Relaxed point defects in Li9Ni4Sn11 (Cmmm)

Each is one defect in a periodic cell, named by the atoms that it adds and removes. Nearby atoms may have rearranged, and its site needn't be the most stable one. Unless it was free, the lattice is the bulk crystal's, which may come from another functional.

One Ni vacancy (Li27Ni11Sn33), relaxed in r2SCAN:
71
Lattice="0 0 -9.741 6.8046 -9.9716 0 0 -19.9432 0" pbc="T T T"
Sn 3.29 -13.459 -8.152
Sn 3.5 -23.323 -8.094
Sn 6.789 -23.087 -8.129
Sn 6.803 -19.955 -8.123
Sn 3.458 -16.54 -8.14
Sn 4.221 -9.929 -8.136
Sn 0.01 -6.804 -8.121
Sn 3.315 -6.518 -8.124
Sn 0.067 -2.564 -8.114
Sn 2.484 -19.933 -8.015
Sn 0.028 -17.457 -8.041
Ni 4.785 -11.977 -6.634
Li 5.409 -25.168 -6.5
Li 4.823 -21.362 -6.47
Li 4.793 -18.521 -6.539
Li 1.4 -15.199 -6.528
Li 5.409 -14.719 -6.544
Li 2.001 -11.401 -6.534
Li 1.978 -8.564 -6.521
Li 1.381 -4.744 -6.487
Ni 2.035 -17.891 -6.357
Li 6.793 -9.972 -6.447
Ni 4.722 -7.94 -6.437
Ni 2.022 -22.015 -6.35
Sn 6.735 -27.259 -4.871
Sn 3.573 -23.466 -4.871
Sn 2.652 -19.964 -4.871
Sn 6.795 -16.792 -4.871
Sn 3.585 -16.412 -4.871
Sn 3.364 -13.343 -4.871
Sn 0.022 -13.136 -4.871
Sn 6.691 -12.583 -4.871
Sn 0.003 -9.973 -4.871
Sn 4.209 -10.03 -4.871
Sn 3.22 -6.524 -4.871
Ni 2.022 -22.015 -3.391
Ni 2.035 -17.891 -3.384
Li 4.823 -21.362 -3.271
Li 6.793 -9.972 -3.294
Ni 4.722 -7.94 -3.304
Li 1.381 -4.744 -3.254
Li 5.409 -25.168 -3.241
Li 4.793 -18.521 -3.202
Li 1.4 -15.199 -3.213
Li 5.409 -14.719 -3.197
Li 2.001 -11.401 -3.207
Li 1.978 -8.564 -3.22
Ni 4.785 -11.977 -3.107
Sn 2.484 -19.933 -1.726
Sn 0.028 -17.457 -1.7
Sn 3.5 -23.323 -1.647
Sn 6.789 -23.087 -1.612
Sn 6.803 -19.955 -1.618
Sn 3.458 -16.54 -1.601
Sn 3.29 -13.459 -1.589
Sn 4.221 -9.929 -1.605
Sn 0.01 -6.804 -1.62
Sn 3.315 -6.518 -1.617
Sn 0.067 -2.564 -1.627
Li 5.442 -25.186 0
Ni 2.041 -21.868 0
Li 4.747 -21.283 0
Li 4.826 -18.509 0
Li 1.356 -15.233 0
Li 5.446 -14.725 0
Ni 4.804 -11.999 0
Li 2 -11.391 0
Li 6.792 -9.994 0
Li 1.987 -8.548 0
Ni 4.866 -7.93 0
Li 1.43 -4.725 0
